Relaxed point defects in Pr2Ti3O8Cl2 (Pbcn)

Each is one defect in a periodic cell, named by the atoms that it adds and removes. Nearby atoms may have rearranged, and its site needn't be the most stable one. Unless it was free, the lattice is the bulk crystal's, which may come from another functional.

Ti in place of one Cl atom (Cl15O64Pr16Ti25, charge +1, atomic moments summing to 1.3 μB), loosely relaxed in r2SCAN:
120
Lattice="0 0 -10.1011 0 -11.6819 0 -14.8317 0 0" pbc="T T T"
Pr -12.43 -10.131 -10.001
Cl -8.573 -7.091 -10.005
Pr -9.746 -4.238 -10.011
Cl -13.693 -1.173 -9.975
O -1.134 -6.309 -9.771
O -6.285 -0.531 -9.781
O -6.215 -9.579 -9.727
O -1.192 -3.684 -9.724
Ti -12.398 -6.642 -9.545
Ti -9.829 -0.913 -9.451
O -3.897 -11.345 -9.249
O -3.52 -5.482 -9.207
Ti -0.013 -4.742 -8.855
O -10.674 -2.375 -8.853
Ti -7.419 -10.631 -8.834
O -3.319 -8.179 -8.816
O -4.133 -2.353 -8.822
O -11.884 -8.213 -8.594
O -11.274 -5.486 -8.484
O -11.003 -11.357 -8.412
Ti -2.403 -6.752 -8.229
Ti -5.018 -0.914 -8.226
O -8.655 -9.59 -7.964
O -13.669 -6.314 -7.919
O -13.613 -3.73 -7.94
O -8.571 -0.534 -7.888
Ti -13.899 -8.327 -7.774
Pr -2.492 -10.089 -7.715
Cl -6.297 -7.055 -7.66
Pr -5.041 -4.242 -7.687
Cl -1.033 -1.084 -7.652
O -1 -8.039 -7.498
Pr -9.855 -7.488 -7.465
Cl -8.517 -4.654 -7.488
Pr -12.406 -1.662 -7.453
O -6.292 -11.166 -7.257
O -1.13 -5.298 -7.244
O -6.22 -2.121 -7.206
Ti -9.836 -10.817 -6.922
Ti -12.363 -4.96 -6.944
O -3.473 -6.251 -6.673
O -3.902 -0.364 -6.718
O -10.691 -9.37 -6.3
O -4.165 -9.339 -6.292
Ti -0.009 -6.665 -6.261
O -11.512 -3.508 -6.33
O -3.295 -3.506 -6.291
Ti -7.421 -1.065 -6.308
O -11.299 -6.204 -5.948
O -10.944 -0.379 -5.897
O -13.435 -8.005 -5.76
Ti -5.013 -10.801 -5.687
Ti -2.463 -4.954 -5.641
O -8.556 -11.176 -5.364
O -8.616 -2.124 -5.417
O -13.695 -5.299 -5.317
Cl -1.027 -10.361 -5.224
Pr -2.39 -1.611 -5.174
Pr -5.046 -7.458 -5.145
Cl -6.323 -4.634 -5.134
Cl -8.521 -7.096 -5.001
Cl -13.726 -1.185 -4.981
Pr -12.431 -10.115 -4.925
Pr -9.771 -4.261 -4.942
O -6.219 -9.585 -4.666
O -1.179 -6.382 -4.656
O -1.22 -3.736 -4.659
O -6.276 -0.53 -4.731
Ti -12.448 -6.803 -4.438
Ti -9.828 -0.92 -4.39
O -3.87 -11.336 -4.2
O -3.559 -5.489 -4.157
Ti -7.419 -10.644 -3.787
O -11.604 -8.245 -3.752
O -3.29 -8.202 -3.765
O -10.693 -2.369 -3.793
O -4.134 -2.353 -3.78
Ti -0.035 -4.787 -3.746
O -10.941 -11.349 -3.369
O -11.29 -5.527 -3.429
Ti -4.989 -0.905 -3.171
Ti -2.436 -6.759 -3.138
O -8.64 -9.593 -2.903
O -13.624 -3.743 -2.878
O -13.713 -6.404 -2.826
O -8.552 -0.537 -2.832
Pr -2.377 -10.089 -2.642
Cl -6.332 -7.078 -2.607
Pr -5.043 -4.235 -2.617
Cl -1.108 -1.201 -2.62
Pr -9.803 -7.482 -2.45
Cl -8.507 -4.653 -2.453
Cl -13.736 -10.459 -2.429
Pr -12.432 -1.634 -2.398
O -6.279 -11.164 -2.205
O -1.147 -5.324 -2.173
O -1.235 -7.965 -2.113
O -6.203 -2.112 -2.148
Ti -12.39 -4.967 -1.965
Ti -9.821 -10.801 -1.867
O -3.887 -0.357 -1.668
O -3.545 -6.185 -1.632
O -11.523 -3.543 -1.295
Ti -7.408 -1.061 -1.26
O -10.687 -9.355 -1.215
O -4.127 -9.345 -1.248
Ti -0.021 -6.902 -1.249
O -3.284 -3.487 -1.238
O -11.31 -6.283 -0.918
O -10.934 -0.38 -0.857
Ti -5.006 -10.786 -0.656
Ti -2.438 -4.946 -0.63
O -8.617 -2.115 -0.367
O -8.557 -11.17 -0.312
O -13.662 -5.334 -0.316
O -13.766 -7.981 -0.154
Pr -5.047 -7.449 -0.106
Cl -6.332 -4.639 -0.076
Pr -2.395 -1.591 -0.113
Cl -1.069 -10.44 -0.03

Ti in place of one Cl atom (Cl15O64Pr16Ti25, charge +3), loosely relaxed in r2SCAN:
120
Lattice="0 0 -10.1011 0 -11.6819 0 -14.8317 0 0" pbc="T T T"
Pr -12.404 -10.135 -10.038
Cl -8.571 -7.097 -9.991
Pr -9.705 -4.232 -10.001
Cl -13.683 -1.169 -9.959
O -1.117 -6.298 -9.791
O -6.291 -0.527 -9.776
O -6.221 -9.579 -9.723
O -1.18 -3.672 -9.742
Ti -12.383 -6.67 -9.574
Ti -9.827 -0.922 -9.44
O -3.901 -11.346 -9.257
O -3.513 -5.465 -9.215
Ti -0.013 -4.734 -8.901
Ti -7.419 -10.627 -8.821
O -3.301 -8.156 -8.826
O -10.665 -2.39 -8.844
O -4.139 -2.352 -8.825
O -11.936 -8.228 -8.584
O -11.277 -5.517 -8.493
O -11.053 -11.375 -8.382
Ti -2.444 -6.711 -8.254
Ti -5.019 -0.913 -8.232
O -8.676 -9.599 -7.952
O -13.684 -6.347 -7.957
O -13.597 -3.771 -7.938
O -8.592 -0.532 -7.88
Pr -2.53 -10.098 -7.718
Cl -6.294 -7.049 -7.67
Pr -5.08 -4.224 -7.689
Cl -1.019 -1.067 -7.654
Ti -13.927 -8.251 -7.616
O -0.976 -8.037 -7.465
Pr -9.842 -7.52 -7.457
Cl -8.512 -4.671 -7.49
Pr -12.383 -1.695 -7.443
O -6.306 -11.166 -7.253
O -1.139 -5.296 -7.26
O -6.23 -2.117 -7.211
Ti -12.339 -4.961 -6.972
Ti -9.852 -10.832 -6.911
O -3.466 -6.251 -6.685
O -3.909 -0.356 -6.723
O -10.742 -9.388 -6.309
O -4.186 -9.331 -6.299
Ti -0.052 -6.572 -6.262
O -11.484 -3.546 -6.332
O -3.316 -3.497 -6.294
Ti -7.416 -1.056 -6.308
O -11.318 -6.249 -5.948
O -10.947 -0.385 -5.861
O -13.508 -8.107 -5.781
Ti -5.017 -10.797 -5.686
Ti -2.496 -4.931 -5.638
O -8.565 -11.175 -5.356
O -8.61 -2.126 -5.407
Cl -1.008 -10.365 -5.263
O -13.678 -5.346 -5.348
Pr -5.082 -7.462 -5.155
Pr -2.392 -1.592 -5.185
Cl -6.345 -4.629 -5.13
Cl -8.524 -7.104 -5.005
Cl -13.712 -1.18 -4.977
Pr -9.708 -4.249 -4.945
Pr -12.346 -10.176 -4.806
O -6.224 -9.583 -4.661
O -1.174 -6.371 -4.673
O -1.206 -3.74 -4.678
O -6.28 -0.527 -4.731
Ti -12.377 -6.736 -4.404
Ti -9.803 -0.944 -4.368
O -3.867 -11.333 -4.206
O -3.566 -5.481 -4.163
Ti -7.414 -10.65 -3.789
O -11.593 -8.207 -3.771
O -3.302 -8.194 -3.773
O -10.68 -2.388 -3.782
O -4.131 -2.347 -3.782
Ti -0.054 -4.781 -3.728
O -11.301 -5.519 -3.442
O -10.931 -11.37 -3.332
Ti -4.984 -0.902 -3.172
Ti -2.464 -6.759 -3.148
O -8.638 -9.6 -2.894
O -13.705 -6.401 -2.859
O -13.613 -3.75 -2.885
O -8.548 -0.541 -2.819
Pr -2.381 -10.094 -2.65
Cl -6.347 -7.079 -2.611
Pr -5.064 -4.221 -2.626
Cl -1.104 -1.199 -2.626
Cl -13.753 -10.466 -2.408
Pr -9.741 -7.499 -2.436
Cl -8.514 -4.67 -2.444
Pr -12.42 -1.632 -2.382
O -6.282 -11.167 -2.201
O -1.138 -5.304 -2.189
O -1.23 -7.95 -2.136
O -6.2 -2.113 -2.146
Ti -12.404 -4.945 -1.927
Ti -9.788 -10.807 -1.838
O -3.882 -0.347 -1.674
O -3.539 -6.183 -1.636
O -4.126 -9.342 -1.25
Ti -0.021 -6.908 -1.279
O -11.517 -3.55 -1.278
Ti -7.393 -1.064 -1.25
O -10.682 -9.35 -1.222
O -3.286 -3.48 -1.246
O -11.31 -6.301 -0.933
O -10.933 -0.37 -0.836
Ti -5.011 -10.781 -0.664
Ti -2.442 -4.929 -0.655
O -8.621 -2.11 -0.359
O -8.561 -11.169 -0.298
O -13.729 -7.963 -0.25
O -13.641 -5.322 -0.331
Pr -5.074 -7.461 -0.119
Cl -6.341 -4.641 -0.085
Pr -2.4 -1.567 -0.113
Cl -1.051 -10.402 -0.007

Ti in place of one Cl atom (Cl15O64Pr16Ti25, charge +5), relaxed in r2SCAN:
120
Lattice="0 0 -10.1011 0 -11.6819 0 -14.8317 0 0" pbc="T T T"
Cl -8.62 -7.087 -10.015
Pr -9.691 -4.203 -10.033
Cl -13.795 -1.083 -10.043
O -1.12 -6.314 -9.786
O -1.218 -3.718 -9.768
O -6.266 -0.518 -9.806
O -6.2 -9.593 -9.744
Ti -12.383 -6.607 -9.663
Ti -9.819 -0.913 -9.466
O -3.805 -11.374 -9.307
O -3.532 -5.512 -9.187
Ti -7.426 -10.619 -8.853
Ti -0.02 -4.735 -8.908
O -10.69 -2.367 -8.889
O -4.21 -2.387 -8.862
O -3.181 -8.217 -8.844
O -11.986 -8.2 -8.56
O -11.305 -5.504 -8.54
O -10.988 -11.354 -8.446
Ti -5.032 -0.917 -8.259
Ti -2.423 -6.731 -8.247
O -8.669 -9.58 -7.975
O -13.703 -6.332 -7.958
O -13.619 -3.749 -7.983
O -8.579 -0.521 -7.916
Cl -13.912 -10.534 -7.674
Pr -2.506 -10.143 -7.679
Ti -13.701 -8.199 -7.664
Cl -6.305 -7.067 -7.687
Pr -5.187 -4.219 -7.714
Cl -1.173 -1.19 -7.747
Pr -9.805 -7.496 -7.454
Cl -8.518 -4.655 -7.528
Pr -12.411 -1.633 -7.495
O -0.806 -7.935 -7.442
O -6.3 -11.16 -7.288
O -1.138 -5.284 -7.217
O -6.241 -2.103 -7.238
Ti -12.349 -4.922 -7.007
Ti -9.851 -10.803 -6.938
O -3.915 -0.359 -6.758
O -3.422 -6.328 -6.657
O -11.512 -3.508 -6.375
O -10.766 -9.366 -6.343
O -4.148 -9.355 -6.326
O -3.408 -3.52 -6.299
Ti -7.443 -1.048 -6.343
Ti -0.213 -6.522 -6.14
O -11.331 -6.195 -5.975
O -13.529 -7.951 -5.869
O -10.974 -0.357 -5.909
Ti -5.039 -10.808 -5.728
Ti -2.605 -4.92 -5.609
O -8.574 -11.166 -5.395
O -13.75 -5.344 -5.38
O -8.638 -2.108 -5.446
Cl -1.082 -10.379 -5.206
Pr -5.116 -7.484 -5.173
Cl -6.369 -4.647 -5.15
Pr -2.418 -1.608 -5.197
Cl -8.517 -7.088 -5.032
Pr -9.718 -4.212 -4.981
Cl -13.751 -1.201 -4.998
Pr -12.389 -10.179 -4.859
O -6.295 -0.531 -4.765
O -6.221 -9.59 -4.709
O -1.217 -6.435 -4.652
O -1.283 -3.796 -4.654
Ti -12.377 -6.676 -4.422
Ti -9.834 -0.917 -4.414
O -3.889 -11.36 -4.247
O -3.612 -5.518 -4.126
Ti -7.412 -10.653 -3.822
O -11.633 -8.168 -3.828
O -3.347 -8.22 -3.769
O -10.703 -2.36 -3.818
O -4.15 -2.375 -3.795
Ti -0.089 -4.768 -3.665
O -11.329 -5.454 -3.472
O -10.965 -11.338 -3.374
Ti -5.018 -0.929 -3.216
Ti -2.545 -6.799 -3.082
O -8.633 -9.591 -2.949
O -13.747 -6.372 -2.88
O -13.67 -3.714 -2.872
O -8.562 -0.527 -2.858
Pr -2.456 -10.141 -2.741
Cl -6.361 -7.122 -2.59
Pr -5.155 -4.238 -2.643
Cl -1.123 -1.168 -2.613
Pr -9.712 -7.5 -2.491
Cl -8.52 -4.669 -2.478
Cl -13.861 -10.381 -2.376
Pr -12.434 -1.593 -2.423
O -6.281 -11.163 -2.234
O -1.182 -5.343 -2.177
O -6.225 -2.117 -2.177
O -1.27 -7.995 -2.089
Ti -12.414 -4.898 -1.964
Ti -9.771 -10.799 -1.892
O -3.895 -0.36 -1.723
O -3.572 -6.255 -1.6
O -10.641 -9.323 -1.271
Ti -0.052 -6.932 -1.284
O -3.356 -3.562 -1.254
O -11.533 -3.521 -1.307
Ti -7.403 -1.049 -1.282
O -4.076 -9.366 -1.23
O -11.325 -6.286 -0.998
O -10.932 -0.353 -0.883
Ti -4.995 -10.805 -0.684
Ti -2.482 -4.976 -0.624
O -8.609 -2.105 -0.385
O -8.55 -11.159 -0.338
O -13.641 -5.318 -0.34
O -13.743 -7.96 -0.224
Pr -2.502 -1.685 -0.174
Pr -5.07 -7.51 -0.099
Cl -6.377 -4.692 -0.108
Pr -12.322 -10.168 -0.007

Ti in place of one Cl atom (Cl15O64Pr16Ti25, charge +2, atomic moments summing to 0.4 μB), loosely relaxed in r2SCAN:
120
Lattice="0 0 -10.1011 0 -11.6819 0 -14.8317 0 0" pbc="T T T"
Pr -12.429 -10.147 -10.01
Cl -8.573 -7.083 -10.002
Pr -9.721 -4.22 -9.998
Cl -13.703 -1.182 -9.973
O -1.125 -6.309 -9.781
O -6.287 -0.527 -9.782
O -6.216 -9.579 -9.727
O -1.187 -3.683 -9.726
Ti -12.371 -6.636 -9.557
Ti -9.829 -0.914 -9.449
O -3.899 -11.347 -9.251
O -3.509 -5.481 -9.207
Ti -0.02 -4.742 -8.865
Ti -7.42 -10.63 -8.834
O -3.3 -8.176 -8.819
O -10.675 -2.376 -8.849
O -4.139 -2.358 -8.823
O -11.905 -8.204 -8.595
O -11.285 -5.49 -8.483
O -11.011 -11.359 -8.408
Ti -2.427 -6.737 -8.236
Ti -5.02 -0.916 -8.229
O -8.66 -9.59 -7.962
O -13.668 -6.338 -7.922
O -13.607 -3.748 -7.94
O -8.577 -0.531 -7.888
Pr -2.503 -10.108 -7.712
Ti -13.902 -8.34 -7.737
Cl -6.287 -7.049 -7.665
Pr -5.064 -4.232 -7.683
Cl -1.03 -1.084 -7.649
O -0.98 -8.053 -7.48
Pr -9.838 -7.501 -7.456
Cl -8.522 -4.664 -7.488
Pr -12.4 -1.656 -7.452
O -6.295 -11.167 -7.258
O -1.129 -5.31 -7.253
O -6.225 -2.121 -7.208
Ti -9.838 -10.818 -6.918
Ti -12.372 -4.939 -6.94
O -3.459 -6.265 -6.677
O -3.906 -0.364 -6.72
O -10.706 -9.371 -6.304
O -4.168 -9.34 -6.295
Ti -0.014 -6.65 -6.255
O -11.508 -3.512 -6.326
O -3.298 -3.51 -6.297
Ti -7.422 -1.062 -6.309
O -11.316 -6.224 -5.941
O -10.95 -0.375 -5.893
Ti -5.016 -10.801 -5.687
O -13.488 -8.011 -5.717
Ti -2.469 -4.947 -5.641
O -8.56 -11.175 -5.362
O -8.619 -2.121 -5.416
O -13.691 -5.303 -5.331
Cl -1.025 -10.376 -5.219
Pr -5.063 -7.467 -5.154
Pr -2.392 -1.605 -5.184
Cl -6.321 -4.638 -5.125
Cl -8.522 -7.089 -4.999
Cl -13.728 -1.19 -4.983
Pr -12.436 -10.13 -4.919
Pr -9.748 -4.246 -4.945
O -6.219 -9.585 -4.664
O -1.169 -6.375 -4.656
O -1.216 -3.739 -4.659
O -6.278 -0.528 -4.732
Ti -12.414 -6.788 -4.433
Ti -9.828 -0.919 -4.386
O -3.867 -11.336 -4.201
O -3.555 -5.49 -4.161
Ti -7.419 -10.645 -3.787
O -11.588 -8.227 -3.776
O -3.29 -8.199 -3.767
O -10.69 -2.373 -3.791
O -4.129 -2.35 -3.783
Ti -0.041 -4.784 -3.74
O -10.946 -11.346 -3.37
O -11.313 -5.521 -3.441
Ti -4.988 -0.904 -3.173
Ti -2.445 -6.761 -3.142
O -8.64 -9.595 -2.898
O -13.622 -3.746 -2.876
O -13.703 -6.413 -2.84
O -8.557 -0.533 -2.831
Pr -2.375 -10.092 -2.643
Cl -6.334 -7.078 -2.604
Pr -5.05 -4.224 -2.625
Cl -1.102 -1.198 -2.624
Cl -13.742 -10.443 -2.435
Pr -9.774 -7.5 -2.446
Cl -8.517 -4.67 -2.446
Pr -12.425 -1.617 -2.402
O -6.279 -11.165 -2.206
O -1.135 -5.319 -2.174
O -1.223 -7.957 -2.114
O -6.204 -2.111 -2.149
Ti -12.396 -4.95 -1.952
Ti -9.827 -10.8 -1.863
O -3.882 -0.353 -1.671
O -3.537 -6.185 -1.632
Ti -0.015 -6.912 -1.253
O -11.518 -3.547 -1.29
Ti -7.406 -1.058 -1.261
O -10.696 -9.348 -1.218
O -4.121 -9.344 -1.249
O -3.279 -3.484 -1.243
O -11.309 -6.293 -0.927
O -10.938 -0.378 -0.853
Ti -5.005 -10.785 -0.659
Ti -2.435 -4.938 -0.644
O -8.617 -2.113 -0.367
O -8.563 -11.169 -0.31
O -13.647 -5.332 -0.318
O -13.773 -7.967 -0.149
Pr -5.055 -7.462 -0.109
Cl -6.327 -4.648 -0.083
Pr -2.4 -1.583 -0.102
Cl -1.06 -10.435 -0.029

Ti in place of one Cl atom (Cl15O64Pr16Ti25, charge +4, atomic moments summing to 0.9 μB), loosely relaxed in r2SCAN:
120
Lattice="0 0 -10.1011 0 -11.6819 0 -14.8317 0 0" pbc="T T T"
Pr -12.319 -10.133 -10.072
Cl -8.612 -7.081 -10.01
Pr -9.711 -4.209 -10.032
Cl -13.796 -1.067 -10.034
O -1.13 -6.317 -9.796
O -1.217 -3.716 -9.778
O -6.266 -0.519 -9.805
O -6.202 -9.589 -9.745
Ti -12.385 -6.605 -9.623
Ti -9.821 -0.91 -9.464
O -3.809 -11.368 -9.306
O -3.533 -5.517 -9.216
Ti -7.427 -10.618 -8.853
O -3.224 -8.213 -8.857
Ti -0.029 -4.731 -8.897
O -10.693 -2.363 -8.885
O -4.207 -2.384 -8.863
O -11.955 -8.17 -8.571
O -11.313 -5.472 -8.525
O -10.979 -11.349 -8.441
Ti -2.427 -6.74 -8.252
Ti -5.031 -0.917 -8.254
O -8.668 -9.58 -7.974
O -13.624 -3.729 -7.981
O -13.712 -6.303 -7.936
O -8.576 -0.526 -7.911
Cl -1.181 -1.179 -7.751
Pr -2.509 -10.117 -7.681
Ti -13.793 -8.211 -7.673
Cl -6.308 -7.066 -7.688
Pr -5.145 -4.233 -7.718
Cl -13.867 -10.573 -7.606
O -0.909 -7.982 -7.462
Pr -9.836 -7.492 -7.467
Cl -8.529 -4.655 -7.516
Pr -12.414 -1.629 -7.492
O -6.302 -11.163 -7.287
O -1.152 -5.284 -7.245
O -6.235 -2.108 -7.233
Ti -12.366 -4.911 -6.983
Ti -9.848 -10.802 -6.93
O -3.921 -0.36 -6.753
O -3.458 -6.303 -6.686
O -11.518 -3.495 -6.36
O -10.753 -9.366 -6.33
O -4.156 -9.352 -6.326
O -3.372 -3.523 -6.308
Ti -7.444 -1.057 -6.341
Ti -0.116 -6.566 -6.217
O -11.335 -6.192 -5.969
O -10.972 -0.361 -5.907
O -13.516 -7.979 -5.783
Ti -5.044 -10.809 -5.725
Ti -2.551 -4.939 -5.644
O -8.574 -11.169 -5.389
O -13.731 -5.304 -5.364
O -8.64 -2.113 -5.441
Cl -1.096 -10.41 -5.205
Pr -5.1 -7.476 -5.176
Cl -6.364 -4.648 -5.158
Pr -2.418 -1.613 -5.196
Cl -8.53 -7.085 -5.03
Pr -9.742 -4.224 -4.967
Cl -13.745 -1.209 -4.986
Pr -12.408 -10.154 -4.868
O -6.297 -0.531 -4.762
O -6.225 -9.588 -4.706
O -1.191 -6.407 -4.684
O -1.269 -3.768 -4.66
Ti -12.398 -6.721 -4.427
Ti -9.84 -0.916 -4.411
O -3.898 -11.354 -4.242
O -3.593 -5.516 -4.159
Ti -7.417 -10.649 -3.815
O -11.609 -8.184 -3.805
O -3.319 -8.216 -3.797
O -10.704 -2.36 -3.808
O -4.153 -2.372 -3.8
Ti -0.075 -4.779 -3.723
O -11.333 -5.48 -3.465
O -10.966 -11.338 -3.371
Ti -5.021 -0.927 -3.212
Ti -2.497 -6.784 -3.135
O -8.636 -9.589 -2.942
O -13.731 -6.398 -2.872
O -13.663 -3.733 -2.88
O -8.564 -0.528 -2.853
Pr -2.458 -10.126 -2.74
Cl -6.358 -7.112 -2.609
Pr -5.129 -4.247 -2.648
Cl -1.121 -1.153 -2.611
Pr -9.727 -7.488 -2.476
Cl -8.527 -4.664 -2.477
Cl -13.843 -10.373 -2.36
Pr -12.44 -1.606 -2.412
O -6.284 -11.163 -2.231
O -1.167 -5.352 -2.195
O -6.224 -2.12 -2.175
O -1.263 -7.999 -2.097
Ti -12.423 -4.92 -1.965
Ti -9.786 -10.801 -1.891
O -3.899 -0.361 -1.72
O -3.559 -6.247 -1.639
O -10.639 -9.324 -1.259
Ti -0.045 -6.935 -1.281
O -3.344 -3.56 -1.267
O -11.542 -3.531 -1.304
Ti -7.406 -1.053 -1.28
O -4.089 -9.362 -1.244
O -11.327 -6.291 -0.971
O -10.936 -0.354 -0.876
Ti -4.996 -10.803 -0.68
Ti -2.469 -4.991 -0.651
O -8.612 -2.108 -0.384
O -8.551 -11.162 -0.335
O -13.656 -5.325 -0.34
O -13.773 -7.97 -0.181
Pr -2.5 -1.692 -0.177
Pr -5.066 -7.491 -0.118
Cl -6.364 -4.678 -0.108

Ti in place of one Pr atom (Cl16O64Pr15Ti25, charge +1), loosely relaxed in r2SCAN:
120
Lattice="0 0 -10.1011 0 -11.6819 0 -14.8317 0 0" pbc="T T T"
Cl -13.847 -1.478 -10.08
Cl -8.538 -7.043 -9.999
Pr -9.823 -4.205 -9.963
O -1.101 -6.4 -9.772
O -6.275 -0.53 -9.795
Ti -11.807 -9.731 -9.654
O -6.197 -9.572 -9.739
O -1.221 -3.77 -9.687
Ti -12.463 -6.663 -9.494
Ti -9.763 -0.895 -9.491
O -3.904 -11.326 -9.236
O -3.507 -5.51 -9.233
Ti -7.412 -10.608 -8.857
O -11.438 -8.21 -8.822
O -3.274 -8.204 -8.834
Ti -0.037 -4.819 -8.796
O -10.715 -2.252 -8.817
O -4.119 -2.35 -8.83
O -10.824 -10.959 -8.689
O -11.288 -5.511 -8.422
Ti -2.414 -6.763 -8.216
Ti -4.987 -0.903 -8.233
Cl -13.541 -10.398 -7.881
O -8.55 -9.509 -7.915
O -13.668 -6.396 -7.884
O -13.646 -3.773 -7.914
O -8.586 -0.47 -7.893
Pr -2.383 -10.092 -7.711
Pr -5.01 -4.242 -7.688
Cl -6.317 -7.046 -7.647
Cl -1.062 -1.184 -7.648
Cl -8.523 -4.589 -7.462
Pr -12.568 -1.662 -7.545
Pr -9.697 -7.367 -7.395
O -6.284 -11.172 -7.262
O -1.195 -7.972 -7.199
O -1.125 -5.344 -7.243
O -6.227 -2.119 -7.215
Ti -9.755 -10.684 -6.878
Ti -12.405 -4.969 -6.903
O -3.513 -6.22 -6.701
O -3.895 -0.366 -6.716
O -10.675 -9.272 -6.302
O -4.146 -9.346 -6.311
Ti -14.829 -6.919 -6.311
O -11.567 -3.494 -6.337
O -3.261 -3.52 -6.305
Ti -7.395 -1.045 -6.333
O -10.942 -0.31 -6.05
O -11.283 -6.197 -5.888
Ti -5.004 -10.79 -5.699
Ti -2.415 -4.969 -5.672
O -8.576 -11.103 -5.365
O -13.605 -7.973 -5.438
O -13.681 -5.346 -5.35
O -8.644 -2.073 -5.436
Cl -1.02 -10.457 -5.192
Pr -2.392 -1.624 -5.186
Pr -5.012 -7.459 -5.143
Cl -6.289 -4.627 -5.131
Pr -12.505 -10.08 -4.969
Cl -13.696 -1.19 -5.01
Cl -8.511 -7.032 -4.896
Pr -9.821 -4.201 -4.912
O -6.222 -9.573 -4.654
O -1.12 -6.389 -4.725
O -1.195 -3.755 -4.663
O -6.304 -0.514 -4.74
Ti -9.882 -0.89 -4.495
Ti -12.413 -6.768 -4.389
O -3.886 -11.338 -4.199
O -3.504 -5.506 -4.167
Ti -7.435 -10.604 -3.757
O -11.557 -8.216 -3.765
O -3.243 -8.212 -3.785
Ti 0.001 -4.817 -3.78
O -4.148 -2.351 -3.795
O -10.751 -2.303 -3.843
O -10.95 -11.287 -3.442
O -11.298 -5.501 -3.377
Ti -2.39 -6.773 -3.157
Ti -4.995 -0.899 -3.184
O -13.619 -3.748 -2.901
O -8.68 -9.578 -2.847
O -13.669 -6.399 -2.82
O -8.6 -0.51 -2.842
Pr -2.342 -10.112 -2.655
Cl -1.115 -1.218 -2.663
Cl -6.293 -7.048 -2.598
Pr -5.016 -4.241 -2.634
Cl -13.634 -10.481 -2.375
Pr -9.832 -7.463 -2.375
Cl -8.55 -4.631 -2.407
Pr -12.508 -1.563 -2.39
O -6.297 -11.167 -2.212
O -1.097 -5.37 -2.186
O -6.223 -2.114 -2.16
O -1.171 -7.998 -2.135
Ti -9.876 -10.9 -1.93
Ti -12.403 -4.926 -1.904
O -3.497 -6.235 -1.652
O -3.902 -0.384 -1.667
O -4.117 -9.354 -1.276
O -11.543 -3.497 -1.273
O -3.237 -3.528 -1.274
Ti -7.381 -1.039 -1.261
Ti -14.783 -6.983 -1.244
O -10.798 -9.435 -1.065
O -10.846 -0.507 -0.943
O -11.3 -6.198 -0.845
Ti -4.975 -10.789 -0.655
Ti -2.392 -4.982 -0.65
O -8.533 -11.149 -0.331
O -13.514 -7.992 -0.324
O -13.655 -5.361 -0.282
O -8.598 -2.102 -0.326
Cl -1.168 -10.562 -0.122
Pr -5.018 -7.462 -0.121
Cl -6.293 -4.634 -0.079
Pr -2.341 -1.628 -0.12
